Relaxed structures from a DFT study of the aqueous equilibrium [Ge(C6H4O2)(OH)2(H2O)] ⇌ [Ge(C6H4O2)(OH)3]⁻ + H⁺; ligand, in any protonation state: catecholate

They can include metastable forms and fragments. Learned potentials proposed many of the starting structures.

A dissolved species (6 C, 1 Ge, 8 H and 5 O atoms, singlet), relaxed in B3LYP-D4 in a continuum of water:
20
pbc="F F F"
Ge -0.576 1.816 -0.263
O -1.109 0.214 -1.081
C -0.41 -0.826 -0.558
C -0.567 -2.155 -0.946
C 0.217 -3.142 -0.327
C 1.142 -2.801 0.664
C 1.303 -1.462 1.057
C 0.526 -0.486 0.443
O 0.602 0.846 0.751
H -1.293 -2.41 -1.721
H 0.098 -4.186 -0.627
H 1.748 -3.576 1.139
H 2.021 -1.178 1.83
O 0.01 2.695 -1.699
O -2.136 2.324 0.432
O 0.158 3.466 0.762
H -0.048 2.124 -2.483
H 0.019 3.449 1.725
H -2.809 1.641 0.273
H 1.105 3.648 0.628

A dissolved species (6 C, 1 Ge, 10 H and 6 O atoms, singlet), relaxed in B3LYP-D4 in a continuum of water:
23
pbc="F F F"
Ge -1.417 -0.384 0.968
O 0.08 0.765 1.098
C 0.893 0.653 0.022
C 2.07 1.379 -0.153
C 2.835 1.176 -1.313
C 2.422 0.257 -2.282
C 1.237 -0.477 -2.109
C 0.475 -0.278 -0.959
O -0.68 -0.927 -0.689
H 2.381 2.094 0.613
H 3.759 1.743 -1.453
H 3.023 0.104 -3.183
H 0.903 -1.198 -2.859
O -1.989 0.085 2.629
O -2.893 -1.414 0.712
O -2.387 1.212 0.012
O -0.287 -1.938 1.824
H -1.364 0.702 3.038
H -2.853 -1.853 -0.151
H -2.064 2.088 0.29
H -3.351 1.22 0.147
H -0.712 -2.352 2.595
H -0.083 -2.659 1.203

A dissolved species (6 C, 1 Ge, 6 H and 4 O atoms, singlet), relaxed in B3LYP-D4 in a continuum of water:
17
pbc="F F F"
Ge 1.955 -0.992 0.448
O 0.445 -0.717 1.402
C -0.447 -0.034 0.605
C -1.719 0.339 1.022
C -2.546 1.029 0.122
C -2.098 1.335 -1.168
C -0.813 0.959 -1.587
C 0.005 0.276 -0.694
O 1.284 -0.136 -0.997
H -2.054 0.092 2.031
H -3.548 1.328 0.437
H -2.75 1.872 -1.86
H -0.448 1.19 -2.59
O 2.195 -2.719 0.224
O 3.365 -0.132 1.046
H 4.042 -0.725 1.418
H 3.132 -2.968 0.142

A dissolved species (6 C, 1 Ge, 8 H and 5 O atoms, singlet), relaxed in B3LYP-D4 in a continuum of water:
20
pbc="F F F"
Ge -1.477 -0.313 -1.958
O -0.374 -1.174 -0.828
C 0.346 -0.66 0.214
C 1.362 -1.431 0.784
C 2.101 -0.935 1.863
C 1.829 0.338 2.374
C 0.814 1.116 1.807
C 0.075 0.618 0.735
O -0.939 1.307 0.126
H 1.561 -2.422 0.369
H 2.892 -1.548 2.301
H 2.404 0.731 3.215
H 0.583 2.114 2.191
O -1.844 -1.518 -3.199
O -0.693 1.051 -2.778
O -3.089 -0.028 -1.285
H -1.008 2.22 0.45
H -1.071 -1.757 -3.735
H -0.437 1.737 -2.138
H -3.034 0.554 -0.508

A dissolved species (6 C, 1 Ge, 10 H and 6 O atoms, singlet), relaxed in B3LYP-D4 in a continuum of water:
23
pbc="F F F"
Ge 1.461 -0.65 -1.002
O 0.473 -1.088 0.476
C -0.654 -0.435 0.891
C -1.91 -1.022 0.694
C -3.072 -0.417 1.182
C -2.981 0.794 1.875
C -1.735 1.397 2.065
C -0.567 0.801 1.575
O 0.625 1.421 1.805
H -1.953 -1.975 0.161
H -4.042 -0.895 1.024
H -3.88 1.277 2.265
H -1.647 2.348 2.597
O 0.212 -0.248 -2.212
O 2.291 -2.219 -1.048
O 2.75 -0.197 -2.811
O 2.309 0.713 -0.203
H 1.305 1.156 1.14
H -0.682 -0.354 -1.844
H 2.873 -2.299 -1.82
H 3.679 0.027 -2.63
H 2.41 0.524 -3.368
H 2.734 1.34 -0.81

A dissolved species (6 C, 1 Ge, 10 H and 6 O atoms, singlet), relaxed in B3LYP-D4 in a continuum of water:
23
pbc="F F F"
Ge -0.211 -1.592 0.265
O 0.336 -0.299 1.493
C 0.636 0.862 0.857
C 1.067 2.017 1.507
C 1.346 3.167 0.751
C 1.19 3.157 -0.638
C 0.752 1.996 -1.297
C 0.479 0.852 -0.549
O 0.05 -0.317 -1.088
H 1.183 2.012 2.594
H 1.687 4.073 1.258
H 1.408 4.055 -1.221
H 0.623 1.974 -2.381
O -2.211 -0.63 0.289
O -0.993 -2.694 -1.33
O -1.115 -2.682 1.402
O 1.375 -2.478 0.145
H 1.317 -3.239 -0.452
H -2.472 -0.257 -0.571
H -1.171 -2.167 -2.13
H -2.928 -1.231 0.55
H -0.53 -3.409 1.667
H -1.818 -3.168 -1.119

A dissolved species with 12 outer waters (6 C, 1 Ge, 32 H and 17 O atoms, singlet), relaxed in B3LYP-D4 in a continuum of water:
56
pbc="F F F"
Ge 0.973 -0.339 -0.229
O 0.06 -1.95 -0.683
C 0.693 -3.034 -0.181
C 0.268 -4.351 -0.348
C 1.024 -5.386 0.224
C 2.187 -5.103 0.949
C 2.616 -3.777 1.117
C 1.863 -2.754 0.552
O 2.182 -1.426 0.65
H -0.64 -4.559 -0.917
H 0.698 -6.421 0.098
H 2.77 -5.916 1.389
H 3.523 -3.54 1.678
O 1.201 0.247 -1.902
O -0.369 0.399 0.702
O 2.197 1.111 0.319
H 0.527 -0.084 -2.548
H 2.257 1.353 1.324
H -1.269 0.093 0.393
H 2.047 1.94 -0.201
O 3.468 -0.869 3.073
H 3.086 -1.085 2.194
H 4.428 -0.92 2.949
O -2.212 -1.92 -2.181
H -1.832 -1.357 -2.891
H -1.417 -2.103 -1.629
O -2.89 2.422 -1.388
H -2.154 2.783 -0.826
H -3.638 3.029 -1.277
O -0.278 1.384 3.315
H -0.55 2.322 3.184
H -0.38 0.977 2.426
O -2.844 -0.1 -0.235
H -2.976 0.777 -0.666
H -2.727 -0.746 -0.977
O 2.39 1.629 2.805
H 1.453 1.548 3.121
H 2.831 0.787 3.073
O -1.698 2.257 -3.854
H -2.159 2.36 -2.985
H -0.976 2.903 -3.83
O -0.925 4.04 2.678
H -0.81 3.832 1.719
H -0.183 4.623 2.901
O -0.703 -0.257 -3.801
H -0.397 -0.509 -4.685
H -1.059 0.668 -3.886
O 1.48 2.955 -1.565
H 2.126 3.45 -2.092
H 1.361 2.083 -2.006
O -0.739 3.073 0.118
H -0.574 2.133 0.377
H 0.007 3.274 -0.484
O -4.811 -0.772 1.569
H -4.099 -0.527 0.93
H -4.409 -0.648 2.441

A dissolved species with 12 outer waters (6 C, 1 Ge, 32 H and 17 O atoms, singlet), relaxed in B3LYP-D4 in a continuum of water:
56
pbc="F F F"
Ge 0.271 -1.548 0.087
O 1.198 -2.443 1.35
C 2.061 -1.83 2.224
C 3.32 -2.378 2.469
C 4.189 -1.758 3.376
C 3.799 -0.583 4.026
C 2.536 -0.03 3.785
C 1.664 -0.655 2.892
O 0.415 -0.205 2.604
H 3.61 -3.288 1.939
H 5.173 -2.194 3.565
H 4.477 -0.092 4.729
H 2.214 0.884 4.291
O 0.243 -2.631 -1.311
O 1.131 -0.086 -0.401
O -1.449 -1.398 0.45
H 0.25 0.735 2.882
H 0.967 -2.49 -1.986
H 1.031 0.742 0.14
H -1.699 -1.303 1.411
O -2.088 0.695 -4.918
H -2.713 1.274 -5.38
H -2.598 0.323 -4.147
O -2.928 1.594 2.222
H -3.733 2.093 2.426
H -2.929 1.447 1.239
O -2.676 0.934 -0.414
H -2.007 1.579 -0.765
H -2.168 0.13 -0.161
O 2.088 -2.238 -3.218
H 2.093 -1.246 -3.258
H 1.726 -2.529 -4.069
O -0.916 2.788 -1.334
H -0.551 2.542 -2.215
H -0.168 2.717 -0.702
O 0.002 2.031 -3.854
H -0.764 1.567 -4.29
H 0.234 2.765 -4.444
O -3.392 -0.385 -2.813
H -2.953 -1.264 -2.703
H -3.196 0.107 -1.984
O 2.077 0.451 -2.911
H 1.364 0.984 -3.33
H 1.758 0.305 -1.99
O -2.131 -2.836 -2.671
H -2.659 -3.501 -2.203
H -1.288 -2.775 -2.158
O -0.414 2.286 2.975
H -0.364 2.841 3.767
H -1.375 2.154 2.77
O 0.996 2.375 0.651
H 0.553 2.482 1.527
H 1.859 2.807 0.727
O -2.24 -1.001 3.001
H -1.311 -0.849 3.258
H -2.59 -0.094 2.844

A dissolved species (6 C, 1 Ge, 7 H and 5 O atoms, charge -1, singlet), relaxed in B3LYP-D4 in a continuum of water:
19
pbc="F F F"
Ge -0.139 0.911 -1.998
O -1.237 -0.101 -0.878
C -0.647 -0.454 0.295
C -1.287 -1.177 1.297
C -0.58 -1.494 2.47
C 0.748 -1.086 2.624
C 1.394 -0.357 1.612
C 0.698 -0.039 0.444
O 1.206 0.65 -0.592
H -2.326 -1.488 1.161
H -1.077 -2.06 3.262
H 1.294 -1.336 3.538
H 2.433 -0.036 1.724
O -0.096 2.707 -1.747
O 0.998 0.195 -3.212
O -1.454 0.981 -3.286
H 1.826 -0.041 -2.766
H -2.285 1.31 -2.912
H 0.531 2.916 -1.036

A dissolved species (6 C, 1 Ge, 9 H and 6 O atoms, charge -1, singlet), relaxed in B3LYP-D4 in a continuum of water:
22
pbc="F F F"
Ge -1.694 1.355 0.733
O 0.18 0.865 0.934
C 0.859 0.001 0.146
C 1.767 0.474 -0.817
C 2.521 -0.405 -1.601
C 2.37 -1.785 -1.434
C 1.461 -2.275 -0.492
C 0.7 -1.402 0.294
O -0.157 -1.928 1.213
H 1.879 1.556 -0.924
H 3.226 -0.009 -2.337
H 2.954 -2.484 -2.038
H 1.325 -3.351 -0.352
O -1.288 2.88 1.622
O -1.625 1.19 -1.077
O -2.063 -0.148 1.716
O -3.465 1.926 0.663
H -0.757 0.879 -1.382
H -3.017 -0.315 1.775
H -0.338 2.881 1.815
H -0.856 -1.269 1.473
H -3.982 1.364 0.069

A dissolved species (6 C, 1 Ge, 7 H and 5 O atoms, charge -1, singlet), relaxed in B3LYP-D4 in a continuum of water:
19
pbc="F F F"
Ge 0.291 2.069 0.417
O -0.276 0.486 1.4
C -0.31 -0.599 0.608
C -0.641 -1.888 1.031
C -0.641 -2.941 0.1
C -0.313 -2.707 -1.239
C 0.021 -1.411 -1.671
C 0.021 -0.369 -0.748
O 0.325 0.919 -1.058
H -0.897 -2.062 2.079
H -0.9 -3.95 0.431
H -0.314 -3.531 -1.957
H 0.28 -1.211 -2.714
O 1.776 2.139 1.459
O 0.709 3.504 -0.674
O -1.168 2.967 1.006
H -1.675 2.394 1.602
H 2.297 2.922 1.222
H 1.415 3.269 -1.294

A dissolved species (6 C, 1 Ge, 7 H and 5 O atoms, charge -1, singlet), relaxed in B3LYP-D4 in a continuum of water:
19
pbc="F F F"
Ge -0.947 1.806 -0.391
O -0.815 0.036 -1.192
C -0.023 -0.771 -0.466
C 0.257 -2.105 -0.772
C 1.106 -2.841 0.072
C 1.668 -2.251 1.207
C 1.391 -0.909 1.52
C 0.551 -0.179 0.684
O 0.222 1.123 0.89
H -0.187 -2.558 -1.662
H 1.325 -3.886 -0.167
H 2.327 -2.831 1.858
H 1.824 -0.432 2.403
O -2.729 1.534 -0.179
O -0.848 3.412 0.525
O -0.438 2.56 -1.963
H -0.335 1.867 -2.634
H -3.121 2.298 0.273
H -1.229 4.127 -0.006

A dissolved species with 12 outer waters (6 C, 1 Ge, 31 H and 17 O atoms, charge -1, singlet), relaxed in B3LYP-D4 in a continuum of water:
55
pbc="F F F"
Ge -0.079 0.409 -0.686
O -0.537 -1.193 0.335
C -0.347 -2.32 -0.38
C -0.617 -3.612 0.074
C -0.362 -4.702 -0.774
C 0.154 -4.501 -2.058
C 0.422 -3.201 -2.52
C 0.167 -2.123 -1.678
O 0.375 -0.823 -2.02
H -1.024 -3.761 1.076
H -0.572 -5.715 -0.422
H 0.351 -5.355 -2.711
H 0.82 -3.026 -3.522
O 1.135 0.841 0.587
O 0.341 1.787 -1.855
O -1.74 1.072 -0.492
H -2.29 0.554 0.146
H 1.637 1.672 0.386
H 1.253 1.701 -2.216
O -1.733 3.477 0.934
H -1.827 2.68 0.362
H -1.183 3.133 1.677
O -0.111 2.184 2.787
H -0.754 1.564 3.196
H 0.321 1.654 2.083
O -0.966 1.895 -4.229
H -0.552 1.909 -3.326
H -0.834 2.789 -4.579
O 0.262 4.303 -0.84
H 0.25 3.424 -1.298
H -0.446 4.192 -0.163
O -1.909 0.241 3.676
H -2.271 0.14 4.57
H -1.243 -0.489 3.557
O -0.088 -1.593 2.97
H -0.304 -1.47 2.009
H 0.827 -1.231 3.032
O 2.808 1.45 -3.131
H 2.31 0.927 -3.804
H 3.097 2.25 -3.594
O 1.027 -0.083 -4.612
H 0.8 -0.459 -3.731
H 0.344 0.614 -4.721
O 2.505 3.203 0.289
H 2.681 3.533 1.183
H 1.743 3.743 -0.042
O -0.128 -4.253 3.692
H -0.112 -3.297 3.439
H -0.16 -4.248 4.66
O 2.408 -0.487 2.596
H 1.995 -0.003 1.838
H 2.69 0.207 3.211
O -3.401 -0.097 1.377
H -4.189 0.464 1.423
H -2.945 0.035 2.243
